Relaxed structures from a DFT study of interstitial H in amorphous In-Ga-Zn oxide (In:Ga:Zn = 2:3:1)

They can include metastable forms and reference structures, such as a clean host or a free molecule. Learned potentials proposed many of the starting structures, and made any amorphous part.

A periodic cell (Ga36HIn24O102Zn12, charge +1), relaxed in r2SCAN:
175
Lattice="12.9499 0 0 0 12.9499 0 0 0 12.9499" pbc="T T T"
O 11.699 9.633 0.029
In 11.677 3.091 0.13
O 7.936 6.351 0.193
O 0.188 6.878 0.184
Ga 0.025 12.751 0.425
O 0.33 1.65 0.496
Zn 9.937 10.341 0.478
O 6.292 8.77 0.612
O 5.13 0.814 0.82
Zn 9.587 5.519 0.799
O 6.662 11.399 0.857
O 1.42 11.716 1.114
In 6.558 5.228 1.341
O 10.146 2.051 1.532
O 3.054 5.51 1.461
O 9.42 11.944 1.498
In 3.001 0.232 1.629
O 2.634 2.444 1.574
Ga 8.385 2.513 1.626
In 12.163 8.32 1.608
O 12.644 4.095 1.684
O 5.497 3.443 1.835
In 1.029 5.668 1.885
O 1.855 8.446 1.876
Ga 7.711 12.473 1.856
O 10.395 6.802 1.964
O 11.971 12.537 1.951
In 3.864 7.706 2.12
Ga 6.561 9.848 2.11
O 8.313 4.288 2.22
O 10.145 9.517 2.274
O 7.472 1.177 2.538
O 5.573 6.508 2.606
Ga 10.832 0.847 2.716
Zn 5.562 1.394 2.74
In 0.769 2.453 2.66
In 3.663 3.951 2.827
O 4.857 9.573 2.764
O 7.658 8.457 3.038
Ga 9.446 8.018 3.068
O 0.028 6.924 3.154
O 12.78 9.596 3.248
In 0.538 11.63 3.162
O 4.259 12.563 3.164
O 1.618 0.554 3.317
Ga 9.544 11.059 3.256
O 7.55 11.195 3.325
Zn 11.417 5.961 3.601
O 12.037 1.891 3.682
O 1.633 4.174 3.686
Ga 1.509 8.675 3.774
Ga 4.017 10.838 3.794
Ga 6.662 7.157 3.918
O 10.08 12.722 4.032
O 4.408 2.174 4.069
Ga 8.493 4.272 4.121
O 3.063 7.674 4.101
O 2.208 10.585 4.181
O 9.259 2.5 4.426
O 8.075 6.105 4.482
Zn 3.103 0.834 4.609
O 4.423 4.817 4.646
O 10.55 7.582 4.558
O 10.262 4.903 4.692
O 9.945 10.2 4.824
O 7.009 3.45 4.996
In 11.183 3.016 5.166
In 11.793 9.286 5.161
O 12.52 11.595 5.219
Zn 6.844 11.683 5.161
Ga 5.188 3.303 5.328
O 4.986 11.001 5.34
O 5.761 7.676 5.396
Ga 1.477 4.308 5.57
In 3.932 6.563 5.632
O 0.791 8.728 5.633
Ga 7.995 1.975 5.675
Ga 10.959 12.6 5.681
O 6.875 0.548 5.828
Ga 9.48 6.569 5.762
O 2.534 2.947 6.123
O 12.61 4.288 6.053
O 1.938 6.002 6.184
O 2.555 0.161 6.296
In 1.37 11.394 6.317
O 11.193 1.33 6.4
O 8.649 8.169 6.386
Ga 9.351 9.987 6.555
O 7.52 10.401 6.568
Ga 6.839 8.424 6.695
Ga 1.049 7.45 6.918
Ga 4.355 10.656 6.996
O 5.306 2.786 7.089
O 10.007 11.791 7.071
O 8.7 2.497 7.343
O 11.089 9.389 7.258
Ga 2.255 1.681 7.392
O 2.675 10.242 7.42
Zn 5.762 0.83 7.46
O 9.788 5.938 7.459
O 12.291 6.975 7.509
O 4.409 5.987 7.64
Ga 12.194 5.104 7.702
O 5.424 9.267 7.671
O 5.171 11.979 8.069
Ga 4.96 4.254 8.208
O 6.966 7.267 8.227
O 0.44 11.665 8.189
O 0.639 1.8 8.281
In 10.564 1.905 8.292
Zn 6.701 10.763 8.283
O 2.042 7.776 8.437
In 11.446 11.147 8.486
Ga 8.705 6.883 8.63
O 11.317 3.809 8.75
O 0.779 4.892 8.697
O 3.339 1.132 8.884
Ga 7.655 2.74 8.867
Ga 11.514 8.004 8.912
O 7.029 0.99 9.012
O 3.383 3.87 9.06
In 2.558 5.828 9.115
In 5.071 7.726 9.09
O 6.544 4.176 9.162
O 9.65 8.424 9.276
O 11.359 0.303 9.36
In 2.006 9.682 9.445
In 0.878 0.227 9.642
O 12.568 9.405 9.639
Zn 0.363 3.297 9.674
Zn 4.073 12.379 9.658
O 7.809 10.904 9.774
O 9.109 2.833 10.036
O 4 9.207 10.11
Ga 3.326 2.475 10.23
O 8.641 5.868 10.185
O 2.345 11.713 10.191
O 4.521 6.083 10.296
O 11.635 6.611 10.272
Ga 7.394 12.656 10.295
Ga 9.123 9.775 10.429
In 10.387 4.744 10.46
O 10.595 10.927 10.547
H 5.417 1.21 10.682
O 1.476 2.045 10.789
O 5.141 2.143 10.781
In 6.649 5.634 10.758
O 6.493 7.841 11.025
O 5.674 12.488 10.997
O 1.853 6.155 11.117
Ga 10.724 12.834 11.052
O 8.814 0.199 11.316
O 12.437 4.237 11.385
Ga 0.05 6.027 11.416
Ga 12.457 10.137 11.408
O 1.34 9.668 11.635
Ga 9.062 2.094 11.749
O 12.543 12.148 11.658
O 10.852 1.561 11.872
O 3.287 3.419 12.039
In 4.851 9.061 11.991
In 3.578 5.578 12.221
O 8.874 9.283 12.167
Zn 2.338 11.38 12.185
O 5.661 4.837 12.425
O 2.785 0.438 12.501
O 9.913 4.142 12.476
Ga 7.599 8.027 12.524
Ga 2.017 2.134 12.643
In 5.344 2.695 12.79
O 4.103 10.837 12.797
Ga 5.314 12.192 12.797
O 7.628 2.44 12.865
O 3.666 7.629 12.916
Zn 1.753 8.23 12.85

A periodic cell (Ga36HIn24O102Zn12, charge +1), relaxed in HSE06:
175
Lattice="12.9499 0 0 0 12.9499 0 0 0 12.9499" pbc="T T T"
O 11.704 9.599 0.023
In 11.676 3.085 0.12
O 7.922 6.363 0.218
O 0.2 6.873 0.186
Ga 0.024 12.749 0.433
O 0.329 1.643 0.486
Zn 9.94 10.312 0.479
O 6.302 8.798 0.595
O 5.114 0.821 0.804
Zn 9.577 5.54 0.794
O 6.647 11.416 0.882
O 1.414 11.714 1.124
In 6.549 5.227 1.34
O 10.146 2.049 1.537
O 3.041 5.501 1.463
O 9.419 11.926 1.496
In 2.981 0.232 1.632
O 2.626 2.433 1.577
Ga 8.388 2.513 1.62
O 12.674 4.078 1.647
In 12.167 8.313 1.617
O 5.477 3.456 1.819
In 1.023 5.658 1.875
O 1.869 8.446 1.891
Ga 7.723 12.468 1.868
O 10.392 6.819 1.965
O 11.981 12.544 1.965
In 3.861 7.701 2.135
Ga 6.555 9.853 2.108
O 8.291 4.28 2.224
O 10.153 9.519 2.282
O 7.463 1.178 2.514
In 0.766 2.454 2.648
O 5.581 6.521 2.594
Ga 10.846 0.856 2.72
Zn 5.55 1.394 2.716
In 3.65 3.945 2.821
O 4.855 9.575 2.762
O 7.658 8.463 3.033
O 0.023 6.911 3.128
Ga 9.445 8.028 3.07
O 4.235 12.559 3.15
In 0.54 11.623 3.165
O 1.602 0.556 3.31
O 12.785 9.591 3.253
Ga 9.555 11.064 3.254
O 7.562 11.195 3.33
Zn 11.401 5.981 3.603
O 12.035 1.922 3.672
O 1.629 4.162 3.68
Ga 1.52 8.683 3.784
Ga 4.012 10.838 3.791
Ga 6.666 7.163 3.912
O 10.098 12.725 4.029
O 4.413 2.176 4.061
Ga 8.495 4.275 4.119
O 3.071 7.674 4.112
O 2.206 10.581 4.184
O 9.259 2.511 4.439
O 8.077 6.109 4.469
Zn 3.085 0.852 4.6
O 4.418 4.81 4.633
O 10.543 7.591 4.561
O 10.261 4.903 4.687
O 9.97 10.215 4.823
O 7.018 3.462 5.014
In 11.182 3.026 5.159
In 11.798 9.287 5.164
O 12.538 11.603 5.222
Zn 6.844 11.684 5.168
Ga 5.197 3.305 5.314
O 4.975 11.008 5.338
O 5.766 7.657 5.397
Ga 1.473 4.311 5.559
In 3.935 6.547 5.625
O 0.776 8.694 5.624
Ga 8.004 1.989 5.689
Ga 10.97 12.603 5.678
O 6.896 0.556 5.83
Ga 9.462 6.582 5.759
O 2.518 2.951 6.119
O 12.609 4.285 6.055
O 1.941 5.999 6.178
O 2.538 0.179 6.292
In 1.364 11.425 6.337
O 11.191 1.341 6.388
O 8.636 8.188 6.356
Ga 9.357 9.99 6.542
O 7.525 10.405 6.576
Ga 6.835 8.43 6.688
Ga 1.046 7.437 6.922
Ga 4.348 10.655 6.993
O 5.295 2.793 7.075
O 10.026 11.79 7.063
O 11.088 9.395 7.256
Ga 2.246 1.696 7.389
O 8.709 2.487 7.361
O 9.752 5.955 7.449
O 2.664 10.264 7.426
Zn 5.789 0.831 7.454
O 12.296 6.962 7.54
O 4.413 5.985 7.635
Ga 12.22 5.09 7.71
O 5.412 9.264 7.661
O 5.166 11.978 8.063
Ga 4.961 4.252 8.2
O 6.971 7.3 8.234
O 0.419 11.691 8.187
O 0.639 1.806 8.29
In 10.584 1.913 8.281
Zn 6.692 10.756 8.282
O 2.04 7.769 8.439
In 11.444 11.147 8.485
Ga 8.7 6.882 8.641
O 11.307 3.822 8.75
O 0.799 4.881 8.7
O 3.306 1.131 8.893
Ga 7.666 2.744 8.879
Ga 11.521 7.995 8.939
O 7.03 0.999 9.019
O 3.397 3.875 9.07
In 2.564 5.826 9.126
In 5.076 7.718 9.081
O 6.539 4.169 9.162
O 9.659 8.414 9.285
O 11.351 0.319 9.356
In 2.026 9.665 9.454
In 0.916 0.232 9.62
O 12.572 9.403 9.649
Zn 0.366 3.297 9.692
Zn 4.076 12.385 9.654
O 7.799 10.902 9.775
O 9.11 2.845 10.05
O 4.007 9.178 10.112
Ga 3.326 2.48 10.234
O 8.628 5.856 10.186
O 2.344 11.7 10.179
O 4.518 6.088 10.294
O 11.638 6.601 10.292
Ga 7.394 12.655 10.29
Ga 9.126 9.78 10.42
In 10.383 4.746 10.466
O 10.59 10.933 10.521
H 5.41 1.198 10.711
O 1.489 2.035 10.792
O 5.127 2.128 10.798
In 6.636 5.627 10.752
O 6.484 7.819 11.035
O 5.68 12.504 11.002
Ga 10.732 12.837 11.042
O 1.858 6.129 11.122
O 8.818 0.196 11.3
O 12.44 4.228 11.382
Ga 0.056 6.013 11.427
Ga 12.469 10.132 11.417
O 1.349 9.66 11.636
Ga 9.058 2.076 11.742
O 12.519 12.128 11.683
O 10.841 1.554 11.886
O 3.287 3.416 12.047
In 4.847 9.039 11.993
In 3.579 5.573 12.225
O 8.872 9.276 12.151
Zn 2.346 11.373 12.185
O 5.663 4.839 12.421
O 2.769 0.425 12.516
O 9.943 4.168 12.481
Ga 7.595 8.026 12.52
Ga 2.019 2.124 12.644
In 5.342 2.7 12.789
O 4.12 10.83 12.761
Ga 5.316 12.194 12.798
O 7.639 2.446 12.86
O 3.673 7.616 12.931
Zn 1.758 8.226 12.867

A periodic cell (Ga36HIn24O102Zn12, charge +1), relaxed in r2SCAN:
175
Lattice="12.9499 0 0 0 12.9499 0 0 0 12.9499" pbc="T T T"
O 7.703 2.421 0.009
O 11.725 9.627 0.019
In 11.675 3.093 0.143
O 0.265 6.939 0.179
O 8 6.365 0.263
Zn 9.95 10.31 0.477
Ga 0.04 12.756 0.457
O 0.318 1.655 0.552
O 6.33 8.764 0.59
O 5.139 0.841 0.712
Zn 9.637 5.518 0.845
O 6.738 11.389 0.882
O 1.464 11.76 1.151
In 6.595 5.223 1.315
O 2.621 2.492 1.439
O 3.073 5.488 1.378
O 9.498 11.937 1.518
In 3.025 0.306 1.583
O 10.197 2.064 1.613
In 12.22 8.372 1.633
Ga 8.43 2.503 1.716
O 5.54 3.444 1.747
O 12.613 4.143 1.697
In 1.059 5.678 1.852
O 1.937 8.527 1.886
Ga 7.791 12.457 1.886
O 10.454 6.813 1.975
O 12.035 12.541 2.023
In 3.937 7.743 2.089
Ga 6.627 9.834 2.099
O 8.341 4.285 2.271
O 10.23 9.525 2.283
O 7.488 1.151 2.572
In 0.774 2.489 2.595
O 5.612 6.502 2.6
Zn 5.554 1.232 2.704
In 3.709 3.933 2.717
Ga 10.914 0.863 2.773
O 4.95 9.544 2.805
O 4.427 12.466 2.889
O 7.731 8.446 3.017
O 0.081 6.947 3.121
Ga 9.521 8.031 3.077
In 0.637 11.673 3.209
O 1.709 0.633 3.339
O 12.846 9.647 3.283
Ga 9.646 11.073 3.279
O 7.648 11.17 3.339
O 1.662 4.2 3.625
Zn 11.475 5.962 3.57
Ga 4.091 10.888 3.747
O 12.117 1.905 3.755
Ga 1.594 8.74 3.782
Ga 6.725 7.159 3.892
O 4.401 2.148 3.962
O 3.109 7.666 4.056
O 10.157 12.744 4.089
Ga 8.533 4.29 4.156
O 2.295 10.63 4.18
O 9.296 2.516 4.518
O 8.12 6.115 4.525
O 4.43 4.777 4.588
O 10.627 7.591 4.567
O 10.313 4.919 4.681
Zn 2.859 1.238 4.778
O 10.026 10.184 4.837
O 7.033 3.466 5.022
Zn 6.901 11.635 5.139
In 11.222 3.042 5.21
Ga 5.225 3.25 5.205
In 11.879 9.299 5.196
O 5.014 11.048 5.33
O 12.643 11.714 5.287
O 5.83 7.678 5.373
Ga 1.454 4.367 5.497
In 3.987 6.56 5.541
O 0.856 8.677 5.601
O 6.912 0.531 5.733
Ga 7.999 1.992 5.73
Ga 11.049 12.69 5.735
Ga 9.565 6.577 5.76
O 2.434 2.905 5.981
O 12.618 4.337 6.082
O 2.002 5.984 6.184
In 1.463 11.659 6.435
O 2.795 0.321 6.472
O 8.737 8.157 6.453
O 11.313 1.408 6.551
Ga 9.418 10.013 6.57
O 7.57 10.38 6.578
Ga 6.896 8.422 6.685
Ga 1.118 7.443 6.91
O 5.134 2.667 6.976
Ga 4.351 10.641 6.968
O 10.049 11.834 7.049
O 11.17 9.464 7.29
Zn 5.862 0.681 7.356
O 8.517 2.506 7.438
O 2.647 10.284 7.406
H 0.201 1.659 7.51
Ga 2.671 1.948 7.543
O 9.917 5.933 7.462
O 4.442 6.014 7.536
O 12.362 7.015 7.527
O 5.424 9.245 7.626
Ga 12.12 5.147 7.736
Ga 5.017 4.301 7.969
O 5.159 11.937 8.076
O 0.861 1.855 8.2
O 7.01 7.287 8.228
O 0.447 11.931 8.246
Zn 6.702 10.728 8.293
In 10.294 1.949 8.38
O 2.133 7.739 8.428
In 11.485 11.265 8.509
Ga 8.768 6.898 8.598
O 0.754 4.84 8.676
O 3.411 3.713 8.767
O 11.297 3.791 8.822
O 7.101 0.802 8.911
O 6.608 4.314 8.86
Ga 11.584 8.08 8.9
In 5.067 7.687 9.035
Ga 7.382 2.637 9.083
In 2.552 5.74 9.061
O 3.335 1.15 9.184
O 11.207 0.367 9.345
O 9.711 8.428 9.263
In 2.062 9.643 9.458
O 12.666 9.48 9.613
In 1.144 0.282 9.754
Zn 0.251 3.383 9.808
O 7.844 10.867 9.76
Zn 4.219 12.358 9.775
O 8.956 2.84 10.095
O 4.042 9.152 10.098
Ga 3.949 2.602 10.176
O 8.647 5.892 10.168
O 4.479 5.971 10.179
O 2.464 11.639 10.184
O 11.685 6.674 10.259
Ga 7.391 12.611 10.33
Ga 9.168 9.769 10.421
In 10.373 4.79 10.521
O 10.639 10.923 10.547
O 5.736 2.487 10.596
In 6.628 5.57 10.63
O 1.042 2.014 10.867
O 6.469 7.75 11.024
O 1.875 6.019 11.081
O 5.72 12.348 11.05
Ga 10.74 12.852 11.065
O 8.811 0.17 11.354
Ga 0.073 6.101 11.432
Ga 12.486 10.172 11.409
O 12.382 4.346 11.46
O 1.368 9.683 11.651
O 12.537 12.154 11.7
Ga 9.051 2.061 11.779
O 3.387 3.28 11.838
O 10.836 1.575 11.899
In 4.896 9.056 11.974
In 3.618 5.568 12.183
O 8.892 9.253 12.151
Zn 2.381 11.356 12.212
O 2.729 0.414 12.418
O 5.69 4.891 12.38
Ga 1.993 2.107 12.488
O 9.902 4.146 12.51
Ga 7.617 7.979 12.492
In 5.546 2.666 12.684
O 4.132 10.799 12.838
Ga 5.36 12.146 12.845
O 3.69 7.624 12.884
Zn 1.806 8.295 12.894

A periodic cell (Ga36HIn24O102Zn12, charge +1), relaxed in HSE06:
175
Lattice="12.9499 0 0 0 12.9499 0 0 0 12.9499" pbc="T T T"
O 11.733 9.59 0.018
In 11.678 3.087 0.133
O 0.267 6.931 0.178
O 7.973 6.362 0.264
O 0.316 1.645 0.549
Zn 9.958 10.276 0.478
Ga 0.035 12.75 0.472
O 6.339 8.784 0.565
O 5.13 0.839 0.703
Zn 9.611 5.523 0.834
O 6.729 11.397 0.904
O 1.459 11.762 1.165
In 6.578 5.221 1.317
O 2.617 2.472 1.445
O 3.051 5.47 1.377
O 9.503 11.912 1.516
In 3.008 0.302 1.59
O 10.195 2.056 1.611
In 12.229 8.367 1.645
Ga 8.432 2.5 1.705
O 5.52 3.454 1.732
O 12.642 4.123 1.662
In 1.048 5.672 1.843
O 1.933 8.504 1.895
Ga 7.808 12.446 1.895
O 10.436 6.812 1.972
O 12.046 12.548 2.045
In 3.928 7.74 2.103
Ga 6.623 9.832 2.087
O 8.322 4.275 2.268
O 10.24 9.516 2.292
O 7.483 1.146 2.542
In 0.773 2.484 2.584
O 5.616 6.517 2.587
Zn 5.546 1.221 2.69
In 3.696 3.921 2.709
Ga 10.926 0.875 2.78
O 4.951 9.542 2.794
O 4.41 12.463 2.877
O 7.728 8.452 3.004
O 0.059 6.928 3.097
Ga 9.513 8.028 3.07
In 0.643 11.672 3.224
O 1.702 0.636 3.345
O 12.853 9.644 3.293
Ga 9.663 11.074 3.276
O 7.666 11.171 3.346
O 1.66 4.182 3.622
Zn 11.446 5.972 3.568
O 12.114 1.937 3.745
Ga 4.094 10.885 3.736
Ga 1.611 8.759 3.788
Ga 6.724 7.168 3.885
O 4.41 2.152 3.96
Ga 8.537 4.293 4.149
O 3.117 7.669 4.065
O 2.303 10.613 4.147
O 10.174 12.749 4.087
O 9.298 2.524 4.523
O 8.122 6.12 4.5
O 4.427 4.777 4.57
O 10.61 7.594 4.566
O 10.309 4.915 4.688
Zn 2.856 1.253 4.779
O 10.072 10.212 4.838
O 7.041 3.478 5.023
Zn 6.9 11.646 5.141
In 11.219 3.047 5.207
Ga 5.234 3.261 5.193
In 11.882 9.273 5.195
O 5.005 11.053 5.324
O 12.676 11.744 5.302
O 5.831 7.667 5.371
Ga 1.464 4.362 5.487
In 3.991 6.547 5.534
O 0.843 8.649 5.594
O 6.925 0.544 5.741
Ga 8.003 2.006 5.73
Ga 11.06 12.69 5.732
Ga 9.531 6.596 5.761
O 2.444 2.913 5.992
O 12.632 4.317 6.083
O 2.004 5.981 6.173
O 8.712 8.196 6.388
O 2.776 0.338 6.479
O 11.312 1.417 6.543
In 1.445 11.699 6.49
Ga 9.423 10.018 6.551
O 7.575 10.401 6.582
Ga 6.888 8.443 6.672
Ga 1.113 7.427 6.909
O 5.152 2.697 6.966
Ga 4.347 10.652 6.964
O 10.074 11.824 7.043
O 11.169 9.455 7.291
Zn 5.872 0.697 7.359
O 8.537 2.501 7.438
O 2.639 10.31 7.41
H 0.201 1.662 7.521
O 4.45 6.019 7.531
O 9.85 5.963 7.455
O 12.363 6.984 7.545
Ga 2.663 1.961 7.55
O 5.417 9.256 7.62
Ga 12.186 5.117 7.743
Ga 5.019 4.307 7.974
O 5.159 11.946 8.069
O 0.861 1.848 8.207
O 7.014 7.327 8.223
Zn 6.702 10.738 8.289
O 0.429 11.939 8.287
In 10.316 1.961 8.373
O 2.116 7.736 8.428
In 11.474 11.258 8.516
Ga 8.747 6.891 8.625
O 0.798 4.817 8.688
O 3.423 3.723 8.776
O 11.3 3.809 8.815
O 7.086 0.833 8.927
O 6.597 4.308 8.888
Ga 11.578 8.067 8.905
In 5.084 7.686 9.029
Ga 7.419 2.656 9.059
In 2.566 5.755 9.08
O 3.329 1.165 9.189
O 11.166 0.363 9.337
O 9.707 8.419 9.269
In 2.073 9.634 9.464
O 12.661 9.463 9.624
In 1.184 0.278 9.756
Zn 0.262 3.377 9.833
O 7.843 10.879 9.759
Zn 4.234 12.371 9.777
O 8.975 2.845 10.087
O 4.039 9.116 10.1
Ga 3.941 2.617 10.189
O 8.631 5.875 10.181
O 4.478 5.981 10.179
O 2.479 11.63 10.175
O 11.684 6.659 10.266
Ga 7.395 12.623 10.328
Ga 9.166 9.774 10.413
In 10.378 4.801 10.517
O 10.636 10.921 10.535
O 5.709 2.491 10.629
In 6.614 5.56 10.651
O 1.037 1.982 10.874
O 6.463 7.733 11.024
O 1.878 6.024 11.088
O 5.734 12.354 11.055
Ga 10.741 12.855 11.062
O 8.813 0.178 11.349
Ga 0.075 6.093 11.438
Ga 12.488 10.162 11.415
O 12.389 4.34 11.456
O 1.372 9.681 11.65
O 12.506 12.134 11.731
Ga 9.055 2.064 11.767
O 3.352 3.287 11.841
O 10.833 1.576 11.901
In 4.887 9.033 11.974
O 8.891 9.241 12.136
In 3.608 5.561 12.192
Zn 2.388 11.348 12.216
O 2.722 0.401 12.433
O 5.672 4.893 12.386
Ga 1.99 2.091 12.493
O 9.928 4.16 12.499
Ga 7.613 7.975 12.482
In 5.551 2.659 12.691
O 4.149 10.79 12.809
Ga 5.364 12.143 12.845
O 7.714 2.441 12.947
O 3.696 7.612 12.903
Zn 1.806 8.283 12.897

A periodic cell (Ga36HIn24O102Zn12, charge -1), relaxed in r2SCAN:
175
Lattice="12.9499 0 0 0 12.9499 0 0 0 12.9499" pbc="T T T"
In 11.609 3.153 0.157
O 7.921 6.414 0.19
O 0.285 6.881 0.171
Ga 0.314 12.799 0.312
Zn 10.126 10.577 0.396
O 0.276 1.772 0.493
O 6.34 8.832 0.616
O 5.044 0.773 0.692
Zn 9.607 5.701 0.803
O 6.776 11.426 0.961
O 1.506 11.587 1.195
In 6.542 5.186 1.254
O 3.092 5.538 1.444
O 10.099 2.104 1.497
In 3.019 0.18 1.635
O 2.618 2.456 1.565
Ga 8.339 2.553 1.606
In 12.279 8.349 1.557
O 5.443 3.404 1.698
O 12.564 4.19 1.739
O 9.442 12.258 1.717
O 12.106 12.559 1.798
In 1.07 5.665 1.88
O 10.444 6.981 1.929
O 1.917 8.465 1.865
Ga 7.682 12.564 2.026
In 3.929 7.724 2.112
Ga 6.606 9.87 2.145
O 8.258 4.317 2.231
O 10.106 9.723 2.182
Ga 10.782 0.712 2.507
O 7.367 1.296 2.571
Zn 5.443 1.385 2.642
In 0.715 2.455 2.594
O 5.636 6.5 2.578
In 3.675 3.946 2.766
O 4.928 9.555 2.85
O 4.417 12.503 3.01
O 0.075 6.94 3.129
Ga 9.547 8.221 3.074
O 7.721 8.489 3.052
In 0.551 11.64 3.13
O 12.799 9.59 3.245
O 1.639 0.582 3.298
Ga 9.541 11.135 3.317
O 7.56 11.236 3.425
O 11.977 1.834 3.547
Zn 11.432 5.97 3.474
O 1.628 4.174 3.644
Ga 1.57 8.711 3.758
Ga 4.067 10.889 3.81
Ga 6.722 7.167 3.89
O 4.367 2.176 4.057
Ga 8.484 4.276 4.112
O 3.094 7.653 4.083
O 10.196 12.728 4.062
O 2.254 10.587 4.162
O 9.248 2.511 4.426
O 8.065 6.089 4.545
O 10.612 7.582 4.525
O 4.426 4.782 4.616
O 10.276 4.911 4.561
Zn 2.82 1.195 4.736
O 9.905 10.059 4.763
In 11.198 3.016 5.024
O 7.052 3.477 5.098
In 11.837 9.29 5.169
O 12.557 11.549 5.197
Zn 6.848 11.712 5.234
Ga 5.24 3.28 5.281
O 5.808 7.699 5.372
O 4.971 11.103 5.399
Ga 1.388 4.349 5.51
In 3.982 6.545 5.595
O 0.854 8.756 5.635
Ga 8.075 1.992 5.746
Ga 9.534 6.566 5.699
Ga 11.075 12.654 5.659
O 6.939 0.579 5.866
O 2.208 2.809 6.033
O 12.533 4.338 6.015
O 1.965 5.986 6.137
O 2.336 0.177 6.269
O 11.356 1.378 6.325
In 1.363 11.318 6.339
O 8.718 8.14 6.465
Ga 9.402 10.008 6.547
O 7.559 10.384 6.579
Ga 6.876 8.455 6.683
Ga 1.124 7.453 6.903
O 5.203 2.749 7.04
O 10.06 11.816 6.961
Ga 4.38 10.756 7.078
O 11.153 9.454 7.246
Ga 1.881 1.622 7.391
O 8.857 2.47 7.381
O 9.905 5.926 7.387
O 2.712 10.241 7.435
Zn 5.82 0.866 7.474
O 12.365 7.021 7.504
O 4.461 5.951 7.581
Ga 12.119 5.153 7.682
O 5.457 9.317 7.677
O 5.21 12.056 8.144
Ga 4.988 4.223 8.179
O 6.993 7.277 8.201
O 0.464 11.747 8.229
In 10.883 1.891 8.272
Zn 6.728 10.776 8.332
O 0.315 1.757 8.425
O 2.202 7.751 8.367
Ga 8.783 6.939 8.514
In 11.448 11.251 8.481
O 0.776 4.856 8.606
O 2.964 1.113 8.832
O 11.289 3.876 8.787
Ga 7.773 2.735 8.87
Ga 11.62 8.049 8.92
O 7.064 1.022 9.022
O 3.408 3.869 9.032
In 5.067 7.711 9.022
O 6.553 4.113 9.141
In 2.557 5.792 9.073
O 9.747 8.416 9.237
O 11.052 0.215 9.422
In 2.102 9.692 9.455
O 12.794 9.343 9.594
O 8.069 10.975 9.613
Zn 0.3 3.368 9.747
In 1.063 0.186 9.787
Zn 4.288 12.719 9.89
O 8.672 5.945 10.091
O 4.035 9.133 10.116
Ga 3.267 2.462 10.18
O 9.038 3.022 10.152
O 4.572 6.074 10.24
O 2.599 11.706 10.223
O 11.689 6.64 10.264
Ga 7.435 12.653 10.269
Ga 9.24 9.77 10.409
In 10.369 4.793 10.5
O 10.798 10.779 10.475
In 6.707 5.673 10.68
O 4.778 1.62 10.782
O 1.455 2.148 10.815
O 6.545 7.882 11.021
O 5.876 12.043 11.028
O 1.894 6.149 11.071
Ga 10.707 12.805 11.226
Ga 12.549 10.157 11.342
O 8.752 0.253 11.356
O 12.45 4.29 11.418
Ga 0.09 6.06 11.412
O 12.835 12.176 11.51
O 1.44 9.658 11.628
Ga 9.027 2.081 11.726
O 10.849 1.693 11.783
O 3.306 3.476 12.042
In 4.923 9.097 11.965
In 3.64 5.594 12.175
O 8.937 9.366 12.164
Zn 2.445 11.306 12.184
O 5.723 4.788 12.309
O 9.94 4.326 12.535
Ga 7.655 8.107 12.517
O 2.356 0.412 12.6
In 5.342 2.603 12.563
H 10.598 12.032 12.647
Ga 1.987 2.251 12.658
O 7.599 2.489 12.843
Zn 1.839 8.233 12.838
Ga 5.459 12.119 12.81
O 3.751 7.631 12.902
O 11.819 9.598 12.924
O 4.171 10.824 12.898
